Relaxed point defects in NbAlB4 (P6/mmm)

Each is one defect in a periodic cell, named by the atoms that it adds and removes. Nearby atoms may have rearranged, and its site needn't be the most stable one. Unless it was free, the lattice is the bulk crystal's, which may come from another functional.

One interstitial H atom (Al3B12HNb3), relaxed in r2SCAN with the lattice free:
19
Lattice="-4.517 -2.6079 0 9.0341 0 0 0 0 6.9269" pbc="T T T"
B -0.001 -1.774 1.808
B 3.01 -1.774 1.808
B -1.51 -0.906 1.803
B 1.505 -0.901 1.803
B 4.519 -0.906 1.803
B -3.012 -1.774 1.884
Al -0.017 -0.045 3.437
Al 3.027 -0.045 3.437
Al 6.022 -0.016 3.437
B -3.012 -1.774 4.991
B -0.001 -1.774 5.068
B 3.01 -1.774 5.068
B -1.51 -0.906 5.072
B 1.505 -0.901 5.072
B 4.519 -0.906 5.072
Nb 1.505 -2.578 6.901
H -3.012 -1.774 6.893
Nb -0.057 -0.067 6.901
Nb 3.066 -0.067 6.901
